Relaxed structures from a DFT study of Cu on Ga's site at the Ga core of the 30° Shockley partial in GaAs (F-43m)

They can include metastable forms and reference structures, such as a clean host or a free molecule. Learned potentials proposed many of the starting structures, and made any amorphous part.

The host after the guest has left (288 As and 288 Ga atoms), relaxed in r2SCAN:
576
Lattice="21.4436 -19.6645 0.9696 20.3312 19.6645 -0.8532 0 0 16.0337" pbc="T T T"
As 12.492 9.395 -0.361
Ga 28.728 10.239 -0.274
As 17.191 6.128 -0.186
Ga 26.45 6.957 -0.197
As 19.487 9.396 -0.164
As 26.428 9.401 -0.2
Ga 14.824 10.203 -0.237
Ga 21.802 10.215 -0.153
As 14.851 12.669 -0.213
As 21.913 2.854 -0.066
Ga 17.246 3.672 -0.121
Ga 24.208 3.681 -0.09
As 24.151 6.13 -0.143
Ga 19.507 6.942 -0.149
As 21.81 12.668 -0.12
Ga 17.183 13.481 -0.134
Ga 24.124 13.492 -0.142
As 17.241 15.941 -0.05
As 24.156 15.943 -0.068
Ga 15.156 0.39 0.04
Ga 19.577 16.775 -0.018
As 12.895 -0.44 0.067
Ga 22.042 0.403 0.057
Ga 26.868 -2.866 0.25
Ga 12.953 -2.892 0.266
As 29.293 -6.947 0.405
As 31.635 -3.607 0.397
Ga 10.731 -6.251 0.473
Ga 31.62 -6.1 0.499
As 10.717 -3.847 0.476
As 8.4 -6.997 0.61
Ga 6.131 -2.873 0.743
Ga 33.996 -2.899 0.813
As 6.207 -0.412 0.934
Ga 3.952 0.419 0.977
As 34.282 -0.429 1.143
As 41.182 -0.425 1.113
Ga 38.907 0.421 1.162
As 4.226 2.873 1.211
Ga 6.596 3.66 1.29
As 6.641 6.128 1.379
Ga 34.55 3.79 1.458
As 34.542 6.215 1.52
Ga 32.218 0.668 1.58
Ga 8.987 6.911 1.552
Ga 11.326 10.232 1.618
As 11.414 2.789 1.676
As 32.23 3.047 1.66
As 13.685 6.116 1.718
Ga 29.91 7 1.687
As 29.899 9.434 1.707
Ga 13.727 3.652 1.789
Ga 27.652 3.708 1.843
As 27.619 6.152 1.803
Ga 16.008 6.935 1.803
As 15.997 9.396 1.781
As 22.96 9.394 1.847
Ga 18.321 10.209 1.837
Ga 25.267 10.214 1.813
As 25.266 12.659 1.845
As 18.432 2.855 1.906
As 25.376 2.859 1.923
Ga 20.736 3.674 1.923
As 20.677 6.126 1.864
Ga 22.984 6.945 1.859
As 18.338 12.667 1.87
Ga 20.661 13.488 1.894
As 9.513 -0.614 1.954
Ga 11.704 0.355 2.049
Ga 25.536 0.41 2.039
As 20.709 15.943 1.975
Ga 23.031 16.778 1.961
As 16.292 -0.42 2.08
As 23.239 -0.418 2.066
As 30.142 -0.408 2.054
Ga 18.578 0.404 2.054
As 18.731 -16.782 2.199
Ga 21.054 -15.954 2.175
As 21.052 -3.683 2.192
Ga 16.403 -2.87 2.203
Ga 23.361 -2.87 2.2
As 21.113 -13.498 2.25
Ga 16.523 -12.65 2.3
Ga 23.438 -12.684 2.266
As 16.512 -10.208 2.329
As 23.457 -10.225 2.292
Ga 18.824 -9.396 2.288
Ga 25.783 -9.418 2.34
As 25.776 -6.955 2.313
As 18.798 -6.948 2.271
Ga 14.16 -6.148 2.337
Ga 21.109 -6.135 2.259
As 14.112 -3.701 2.276
As 28.069 -3.676 2.298
Ga 28.102 -6.145 2.385
Ga 30.403 -2.869 2.352
As 30.448 -10.271 2.484
Ga 11.884 -9.434 2.456
As 11.871 -7.004 2.478
As 32.787 -6.95 2.541
Ga 9.555 -2.966 2.463
Ga 7.24 -6.186 2.631
As 7.253 -3.754 2.699
Ga 35.128 -6.171 2.75
As 35.174 -3.701 2.83
Ga 37.53 -2.894 2.927
Ga 7.529 0.381 2.931
As 2.816 -0.422 2.972
Ga 0.542 0.42 3.028
As 37.706 -0.426 3.137
Ga 35.449 0.472 3.192
As 7.787 2.826 3.3
As 35.619 2.914 3.446
Ga 10.166 3.577 3.604
As 10.162 6.067 3.589
Ga 33.392 7 3.554
As 12.493 9.397 3.65
Ga 31.035 3.802 3.694
As 31.073 6.224 3.685
Ga 12.489 6.917 3.696
Ga 28.736 10.237 3.727
As 14.931 2.843 3.835
As 17.189 6.124 3.823
Ga 26.452 6.963 3.813
As 19.487 9.394 3.844
As 26.431 9.407 3.807
Ga 14.823 10.211 3.773
As 14.844 12.68 3.799
As 21.913 2.854 3.938
As 28.799 2.898 3.866
Ga 17.244 3.667 3.889
Ga 24.206 3.682 3.918
As 24.153 6.131 3.862
Ga 19.505 6.939 3.86
Ga 21.803 10.214 3.855
As 21.815 12.668 3.887
Ga 17.177 13.486 3.874
Ga 24.13 13.493 3.865
As 24.171 15.945 3.938
Ga 22.054 0.404 4.049
Ga 28.95 0.463 4.034
As 17.228 15.947 3.959
Ga 19.564 16.776 3.99
As 12.807 -0.443 4.112
As 19.765 -0.417 4.061
As 26.686 -0.423 4.079
Ga 15.096 0.393 4.062
As 22.186 -16.784 4.171
Ga 24.525 -15.961 4.19
Ga 17.61 -15.942 4.222
As 17.576 -3.689 4.209
As 24.543 -3.688 4.228
Ga 19.875 -2.868 4.183
As 17.648 -13.49 4.293
As 24.588 -13.503 4.272
Ga 19.966 -12.675 4.263
Ga 26.926 -12.703 4.341
As 19.974 -10.221 4.29
Ga 15.353 -9.402 4.344
Ga 22.293 -9.409 4.292
As 15.328 -6.959 4.331
As 22.275 -6.953 4.272
Ga 17.632 -6.138 4.274
Ga 24.595 -6.146 4.302
Ga 12.944 -2.89 4.278
Ga 26.862 -2.877 4.269
As 13.05 -10.236 4.434
As 26.95 -10.236 4.358
As 29.29 -6.953 4.419
As 31.636 -3.624 4.433
Ga 29.284 -9.432 4.465
Ga 10.7 -6.167 4.484
Ga 31.62 -6.117 4.516
As 10.664 -3.725 4.49
As 8.396 -6.991 4.614
Ga 6.16 -2.896 4.745
Ga 33.996 -2.891 4.834
As 6.308 -0.435 4.9
Ga 4.027 0.411 4.965
As 41.129 -0.422 5.119
As 34.256 -0.42 5.172
Ga 38.845 0.424 5.179
As 4.241 2.87 5.214
Ga 6.604 3.664 5.292
As 6.645 6.13 5.382
Ga 34.539 3.786 5.493
As 34.538 6.212 5.544
Ga 8.99 6.91 5.56
Ga 11.326 10.232 5.629
Ga 32.193 0.669 5.66
As 11.395 2.791 5.683
As 32.217 3.05 5.696
As 13.68 6.109 5.729
Ga 29.902 7.008 5.711
As 29.896 9.439 5.714
Ga 13.72 3.642 5.803
As 27.612 6.156 5.813
Ga 16.005 6.932 5.81
As 15.997 9.394 5.786
Ga 18.321 10.208 5.843
Ga 25.267 10.212 5.822
As 18.436 2.854 5.913
As 25.362 2.859 5.932
Ga 20.739 3.672 5.931
Ga 27.636 3.714 5.876
As 20.678 6.124 5.871
Ga 22.985 6.943 5.867
As 22.96 9.392 5.855
As 18.34 12.666 5.873
As 25.264 12.656 5.856
Ga 20.662 13.488 5.898
Ga 18.591 0.404 6.045
As 20.712 15.944 5.973
Ga 23.034 16.781 5.961
As 16.308 -0.422 6.062
As 23.206 -0.423 6.074
As 30.116 -0.417 6.083
Ga 11.591 0.357 6.091
Ga 25.49 0.409 6.057
As 18.717 -16.783 6.214
Ga 21.045 -15.955 6.186
As 21.044 -3.687 6.202
Ga 16.406 -2.873 6.204
Ga 23.352 -2.874 6.21
As 21.107 -13.5 6.26
Ga 16.518 -12.652 6.316
Ga 23.433 -12.684 6.276
As 16.509 -10.21 6.341
As 23.453 -10.226 6.301
Ga 18.82 -9.399 6.299
As 18.793 -6.95 6.282
As 25.772 -6.959 6.323
Ga 14.163 -6.151 6.339
Ga 21.104 -6.139 6.269
As 14.116 -3.705 6.277
As 28.061 -3.681 6.315
Ga 11.883 -9.436 6.448
Ga 25.781 -9.421 6.351
Ga 28.098 -6.149 6.399
Ga 30.395 -2.877 6.383
As 30.449 -10.272 6.495
As 11.872 -7.007 6.451
As 32.787 -6.951 6.558
Ga 7.238 -6.193 6.643
Ga 9.539 -2.973 6.559
As 7.24 -3.761 6.726
Ga 35.123 -6.156 6.765
As 35.162 -3.684 6.858
Ga 37.519 -2.885 6.94
As 2.834 -0.418 6.944
As 9.572 -0.607 7.021
Ga 0.556 0.419 7.001
Ga 7.395 0.393 6.964
As 37.662 -0.419 7.164
Ga 35.382 0.463 7.291
As 7.765 2.829 7.309
As 35.601 2.911 7.479
Ga 10.156 3.569 7.621
As 10.158 6.061 7.601
Ga 33.377 7.009 7.575
Ga 31.035 3.791 7.748
As 31.062 6.22 7.698
Ga 12.486 6.915 7.705
As 12.493 9.394 7.659
Ga 28.727 10.238 7.734
As 14.941 2.84 7.843
As 17.192 6.126 7.83
Ga 26.448 6.958 7.829
As 26.428 9.402 7.817
Ga 14.824 10.208 7.777
As 14.85 12.675 7.8
As 28.789 2.895 7.874
Ga 17.248 3.671 7.896
Ga 24.205 3.679 7.936
As 24.149 6.128 7.873
Ga 19.508 6.941 7.868
As 19.488 9.396 7.852
Ga 21.803 10.214 7.863
As 21.81 12.668 7.895
Ga 17.183 13.484 7.877
Ga 24.124 13.492 7.873
As 24.156 15.943 7.946
Ga 28.905 0.456 8.041
As 21.91 2.853 7.95
As 17.241 15.942 7.956
Ga 19.575 16.776 7.991
As 12.897 -0.44 8.084
As 19.746 -0.418 8.075
As 26.646 -0.423 8.074
Ga 15.16 0.389 8.057
Ga 22.038 0.401 8.066
As 22.19 -16.786 8.173
Ga 24.529 -15.963 8.192
Ga 17.591 -15.946 8.238
As 17.568 -3.686 8.219
As 24.532 -3.693 8.236
Ga 19.868 -2.868 8.193
As 17.643 -13.493 8.306
As 24.59 -13.505 8.276
Ga 19.961 -12.678 8.273
Ga 26.929 -12.707 8.349
As 19.972 -10.224 8.299
Ga 22.29 -9.412 8.302
As 15.321 -6.956 8.342
As 22.271 -6.957 8.281
Ga 17.626 -6.136 8.284
Ga 24.589 -6.149 8.311
Ga 12.954 -2.892 8.283
Ga 26.845 -2.874 8.281
As 13.038 -10.22 8.446
As 26.951 -10.239 8.367
Ga 15.346 -9.401 8.356
As 29.29 -6.951 8.43
Ga 29.284 -9.43 8.473
Ga 10.731 -6.252 8.488
Ga 31.618 -6.101 8.527
As 10.718 -3.848 8.492
As 31.642 -3.612 8.452
As 8.4 -6.998 8.621
Ga 6.131 -2.874 8.757
Ga 33.999 -2.813 8.866
As 6.208 -0.412 8.947
Ga 3.952 0.419 8.987
As 41.176 -0.423 9.107
Ga 38.897 0.42 9.157
As 4.227 2.873 9.226
As 34.135 -0.36 9.253
Ga 6.597 3.66 9.306
As 6.642 6.128 9.395
Ga 34.486 3.769 9.522
As 34.532 6.201 9.554
Ga 8.987 6.912 9.569
Ga 11.327 10.235 9.637
As 11.415 2.788 9.693
As 32.188 3.008 9.71
As 13.686 6.115 9.735
Ga 29.894 7.027 9.713
As 29.892 9.454 9.721
Ga 13.728 3.651 9.806
As 27.615 6.15 9.825
Ga 16.009 6.935 9.818
As 15.998 9.396 9.794
Ga 25.268 10.215 9.831
As 18.433 2.854 9.924
As 25.371 2.86 9.946
Ga 20.738 3.672 9.942
Ga 27.655 3.701 9.903
As 20.678 6.125 9.881
Ga 22.985 6.944 9.878
As 22.96 9.394 9.864
Ga 18.322 10.21 9.852
As 18.339 12.668 9.883
As 25.266 12.66 9.861
Ga 20.661 13.489 9.908
As 9.513 -0.614 9.968
As 30.033 -0.413 10.029
As 20.708 15.944 9.985
Ga 23.03 16.778 9.974
As 16.296 -0.419 10.097
As 23.207 -0.423 10.085
Ga 11.705 0.355 10.066
Ga 18.584 0.404 10.072
Ga 25.491 0.409 10.069
As 18.726 -16.785 10.216
Ga 21.047 -15.956 10.189
As 21.042 -3.687 10.21
Ga 16.404 -2.869 10.22
Ga 23.349 -2.874 10.22
As 21.11 -13.502 10.267
Ga 16.508 -12.656 10.326
Ga 23.435 -12.688 10.282
As 16.508 -10.212 10.348
As 23.452 -10.23 10.309
Ga 18.818 -9.401 10.306
As 18.793 -6.951 10.288
As 25.766 -6.964 10.331
Ga 21.103 -6.139 10.277
As 14.114 -3.699 10.292
As 28.044 -3.69 10.32
Ga 25.778 -9.424 10.358
Ga 28.089 -6.151 10.405
Ga 14.16 -6.146 10.354
Ga 30.357 -2.837 10.365
Ga 32.158 0.665 10.391
As 30.449 -10.271 10.502
Ga 11.882 -9.429 10.476
As 11.871 -7 10.495
Ga 9.554 -2.966 10.479
As 32.792 -6.948 10.562
Ga 7.24 -6.187 10.646
As 7.252 -3.754 10.714
Ga 35.132 -6.161 10.764
As 35.189 -3.697 10.842
Ga 37.546 -2.892 10.941
Ga 7.528 0.379 10.948
As 2.816 -0.422 10.98
Ga 0.543 0.42 11.029
As 37.774 -0.436 11.146
Ga 35.503 0.381 11.216
As 7.787 2.825 11.316
As 35.62 2.862 11.461
Ga 10.165 3.577 11.621
As 10.162 6.067 11.605
Ga 33.381 7.013 11.575
Ga 31.075 3.867 11.722
As 31.053 6.276 11.706
Ga 12.489 6.917 11.713
As 12.495 9.396 11.666
Ga 28.733 10.245 11.748
As 17.189 6.124 11.84
Ga 26.453 6.964 11.833
As 26.431 9.409 11.826
Ga 14.825 10.208 11.786
As 14.85 12.673 11.808
As 14.932 2.843 11.852
As 28.84 2.871 11.88
Ga 17.245 3.667 11.907
Ga 24.208 3.68 11.942
As 24.154 6.131 11.883
Ga 19.506 6.94 11.877
As 19.487 9.396 11.861
Ga 21.803 10.215 11.872
As 21.813 12.67 11.904
Ga 17.182 13.482 11.89
Ga 24.129 13.495 11.882
Ga 28.908 0.396 12.048
As 21.913 2.855 11.96
As 17.239 15.94 11.974
As 24.168 15.947 11.955
Ga 19.571 16.774 12.006
As 12.809 -0.442 12.129
As 19.764 -0.416 12.085
As 26.633 -0.422 12.101
Ga 15.098 0.393 12.079
Ga 22.054 0.404 12.08
As 22.186 -16.784 12.183
Ga 17.585 -15.952 12.236
Ga 24.525 -15.961 12.204
As 17.576 -3.687 12.227
As 24.53 -3.695 12.246
Ga 19.874 -2.867 12.203
As 17.647 -13.498 12.309
As 24.59 -13.503 12.287
Ga 19.962 -12.679 12.279
As 19.972 -10.225 12.307
Ga 22.29 -9.412 12.309
As 15.33 -6.954 12.349
As 22.27 -6.957 12.29
Ga 17.633 -6.135 12.292
Ga 24.587 -6.15 12.319
Ga 12.945 -2.889 12.295
Ga 26.841 -2.87 12.286
Ga 26.927 -12.7 12.358
As 26.953 -10.234 12.375
Ga 15.354 -9.396 12.362
As 29.297 -6.945 12.432
As 31.655 -3.592 12.429
As 13.052 -10.225 12.453
Ga 29.287 -9.425 12.481
Ga 10.7 -6.163 12.501
Ga 31.624 -6.083 12.524
As 10.664 -3.722 12.507
As 8.394 -6.984 12.633
Ga 6.159 -2.897 12.761
Ga 34.038 -2.858 12.848
As 6.303 -0.435 12.916
Ga 32.255 0.66 12.888
Ga 4.02 0.411 12.981
As 41.167 -0.426 13.135
As 34.378 -0.434 13.239
Ga 38.895 0.42 13.183
As 4.239 2.87 13.23
Ga 6.602 3.664 13.308
As 6.645 6.13 13.399
Ga 34.519 3.775 13.478
As 34.545 6.206 13.549
Ga 8.99 6.911 13.576
Ga 11.326 10.237 13.642
As 11.394 2.791 13.7
As 32.239 2.986 13.657
As 13.68 6.109 13.745
Ga 29.896 7.028 13.729
As 29.893 9.456 13.74
Ga 13.72 3.642 13.819
As 27.617 6.151 13.83
Ga 16.005 6.932 13.827
As 15.997 9.393 13.803
Ga 25.267 10.214 13.84
As 18.435 2.856 13.932
Ga 20.739 3.674 13.95
Ga 27.662 3.701 13.858
As 20.678 6.126 13.889
Ga 22.985 6.944 13.884
As 22.959 9.394 13.873
Ga 18.321 10.208 13.862
As 18.34 12.666 13.893
As 25.263 12.658 13.874
Ga 20.662 13.489 13.917
As 30.259 -0.348 14.012
As 25.377 2.861 13.953
As 20.712 15.944 13.994
Ga 23.034 16.782 13.981
As 16.308 -0.421 14.081
As 23.213 -0.42 14.109
Ga 11.59 0.357 14.107
Ga 18.591 0.406 14.067
Ga 25.5 0.41 14.091
As 18.726 -16.783 14.22
Ga 21.047 -15.954 14.198
As 21.046 -3.685 14.222
Ga 16.406 -2.871 14.222
Ga 23.353 -2.872 14.23
As 21.111 -13.499 14.275
Ga 16.518 -12.651 14.325
Ga 23.436 -12.681 14.291
As 23.456 -10.223 14.317
Ga 18.822 -9.397 14.315
As 25.778 -6.953 14.337
As 18.795 -6.948 14.299
Ga 21.105 -6.137 14.287
As 14.117 -3.702 14.294
As 28.075 -3.667 14.316
Ga 30.392 -2.792 14.343
As 16.512 -10.208 14.356
Ga 25.784 -9.415 14.366
Ga 14.163 -6.147 14.356
Ga 28.104 -6.134 14.406
As 30.45 -10.271 14.51
Ga 11.883 -9.428 14.464
As 11.872 -7 14.469
As 32.79 -6.945 14.564
Ga 9.538 -2.972 14.576
Ga 7.238 -6.192 14.664
As 7.239 -3.76 14.744
Ga 35.132 -6.174 14.777
As 35.188 -3.711 14.857
Ga 37.54 -2.892 14.957
As 9.57 -0.606 15.035
As 2.836 -0.418 14.969
Ga 0.559 0.419 15.029
Ga 7.391 0.393 14.981
As 37.754 -0.43 15.183
Ga 35.502 0.459 15.224
As 7.763 2.828 15.326
As 35.627 2.908 15.458
Ga 10.155 3.568 15.637
As 10.157 6.061 15.617
Ga 33.386 7.013 15.568
Ga 31.071 3.778 15.661
As 31.077 6.212 15.699
Ga 12.485 6.915 15.721
As 14.939 2.84 15.86
As 28.821 2.898 15.877
Ga 29.015 0.459 15.975
As 19.748 -0.416 16.098
As 26.729 -0.412 16.09
As 22.19 -16.784 16.19
Ga 24.529 -15.962 16.209
Ga 17.607 -15.942 16.245
As 17.569 -3.684 16.238
Ga 19.87 -2.866 16.212
As 17.653 -13.49 16.316
As 24.591 -13.504 16.293
Ga 19.968 -12.673 16.287
As 19.978 -10.22 16.315
Ga 22.296 -9.406 16.318
As 22.279 -6.951 16.297
Ga 17.627 -6.134 16.301
Ga 24.599 -6.141 16.325
As 24.55 -3.683 16.252
Ga 26.93 -12.705 16.365
As 26.953 -10.237 16.383
Ga 15.349 -9.398 16.369
As 15.323 -6.954 16.358
As 13.042 -10.217 16.458
Ga 29.285 -9.427 16.487
